Relaxed structures: In0.5Ga0.5As0.5625P0.4375/In0.5Ga0.5P on GaAs(001)

Each layer is strained to the substrate's lattice, and an alloy is one quasirandom cell.

A superlattice of the two layers (As13Ga22In26P35), relaxed in r2SCAN:
96
Lattice="7.9917 0 0 0 7.9917 0 0 0 34.6852" pbc="T T T"
In 0.053 4.059 0.733
In 0.011 7.948 0.694
Ga 3.992 7.947 0.684
In 3.958 4.029 0.801
As 2.106 7.871 2.23
As 5.892 7.974 2.173
As 6.025 3.999 2.309
P 1.984 4.119 2.36
In 2.002 2.005 3.738
In 5.993 1.949 3.83
Ga 2.033 5.984 3.79
In 5.965 6.027 3.864
P 0.128 6.076 5.185
P 0.028 1.902 5.297
P 3.873 5.976 5.293
As 3.97 2.026 5.425
Ga 0.058 7.951 6.598
In 0.037 4.023 6.686
Ga 3.949 7.91 6.656
Ga 3.952 4.093 6.75
As 6.014 7.874 7.961
P 5.899 4.116 8.074
As 1.987 7.974 8.087
P 2.089 4.01 8.189
Ga 2.039 2.01 9.465
In 5.952 2.007 9.467
Ga 1.982 5.978 9.502
Ga 6.01 5.981 9.491
P 0.005 5.97 10.783
As 0.112 2.028 10.902
As 3.989 6.08 10.904
As 3.881 1.898 11.029
In 0.043 7.911 12.383
In 3.918 4.032 12.486
In 0.095 4.088 12.457
Ga 3.942 7.94 12.475
As 5.92 7.967 13.867
As 6.008 4.005 13.952
As 2.059 7.866 14.027
P 2.004 4.12 14.107
In 1.98 2.025 15.503
In 6.014 1.973 15.5
In 5.966 6.004 15.549
Ga 2.029 5.958 15.562
P 0.095 5.93 16.922
P 7.982 2.074 17.042
P 3.905 5.995 17.019
As 4.008 1.983 17.116
Ga 7.989 4.041 18.341
Ga 3.992 4.065 18.395
Ga 3.983 7.91 18.427
In 0.005 7.958 18.429
P 1.984 4.011 19.655
P 5.999 4.11 19.695
P 5.879 7.873 19.83
P 2.108 7.983 19.811
In 5.954 2.037 21.18
In 2.041 2.052 21.234
Ga 5.957 5.948 21.194
In 2.021 5.946 21.258
P 7.861 5.988 22.57
P 7.979 1.994 22.669
P 4.116 5.881 22.679
P 4.013 2.114 22.794
Ga 4.043 4.035 24.145
In 7.949 4.024 24.14
In 4.036 7.959 24.138
In 7.941 7.954 24.141
P 2.106 4.104 25.488
P 5.887 3.999 25.61
P 1.993 7.883 25.608
P 5.988 0.007 25.731
Ga 2.035 5.953 26.944
In 2.03 2.036 26.955
Ga 5.953 2.042 26.97
Ga 5.962 5.961 26.955
P 7.989 5.876 28.202
P 7.879 2.125 28.31
P 4.004 5.988 28.309
P 4.103 2.001 28.415
In 7.946 7.963 29.632
Ga 4.029 4.028 29.668
Ga 7.945 4.038 29.681
Ga 4.044 7.958 29.663
P 2.006 3.998 30.908
P 2.095 0.007 30.951
P 5.968 4.103 31.057
P 5.899 7.896 31.116
In 2.039 5.993 32.444
In 2.042 2.007 32.455
In 5.955 2.016 32.524
Ga 5.945 5.989 32.496
P 7.907 5.99 33.806
P 0.035 2.019 33.952
P 4.073 6.046 33.952
P 3.964 1.93 34.079
